Crystal record: NbTa2MoB4 (Amm2)

NbTa2MoB4 was derived from NbW2MoB4 (Amm2; itself a constructed crystal) by replacing W by Ta.

Structure relaxed by r2SCAN in our DFT code. Relaxed separately: PBEsol (our DFT code).

Computing times, on virtual CPUs of a shared AMD EPYC server
Method | k-points | One run
r2SCAN (our DFT code) | 6×12×12 | 2 min on 1 CPU
PBEsol (our DFT code) | 6×12×12 | 80 s on 1 CPU
MS-PBEl (VASP) | 6×12×12 | not given
r2SCAN+D3(BJ) (our DFT code) | 6×12×12 | 83 s on 1 CPU
HSE06 (our DFT code) | 5×10×10 | 1.8 min on 4 CPUs
One run is the wall time to compute the 8-atom cell from scratch, at fixed geometry with those k-points, plus any analysis of its bands, orbitals and charges, which differs between methods.

The resistivity is only the part that phonons cause in a perfect, ordered crystal, by the Boltzmann equation with harmonic phonons and no thermal expansion. In tests, half of 74 compounds measured 1.1 to 2 times r2SCAN's value, or 1.2 to 2.1 times PBEsol's, in part from their defects. A quarter measured more, carbides often several times as much, and a few about a third less than was computed. Spin-orbit coupling is left out, and can matter with Ta: in tests with Ta, W, Re, Ir and Pt, leaving it out put the resistivity 4 to 36% low. The mean over directions is the inverse of the mean conductivity, and is near a polycrystal's value.

data_NbTa2MoB4
_symmetry_space_group_name_H-M 'Amm2'
_symmetry_Int_Tables_number 38
_cell_length_a 6.284
_cell_length_b 3.255
_cell_length_c 8.626
_cell_angle_alpha 90
_cell_angle_beta 90
_cell_angle_gamma 90
loop_
_atom_site_label
_atom_site_fract_x
_atom_site_fract_y
_atom_site_fract_z
B1 0 0 0.7068
B2 0.5 0 0.7051
B3 0.2518 0 0.5863
Nb1 0 0 0.0011
Mo1 0.5 0 0.0017
Ta1 0.2528 0 0.2926

Method | Formation energy (eV/atom) | Volume per atom (Å³) | Resistivity from phonons at 300 K (mean over directions), in μΩ cm | Bulk modulus (GPa)
r2SCAN | −0.787 | 11.03 | 14.5 | n/a
PBEsol | −0.792 | 10.88 | 13.4 | 302

It has no band gap in r2SCAN, and the states at the Fermi level are mainly Ta d and Mo d. It has none in HSE06 either.

At 0 K, r2SCAN finds no imaginary vibration in a supercell of 256 atoms.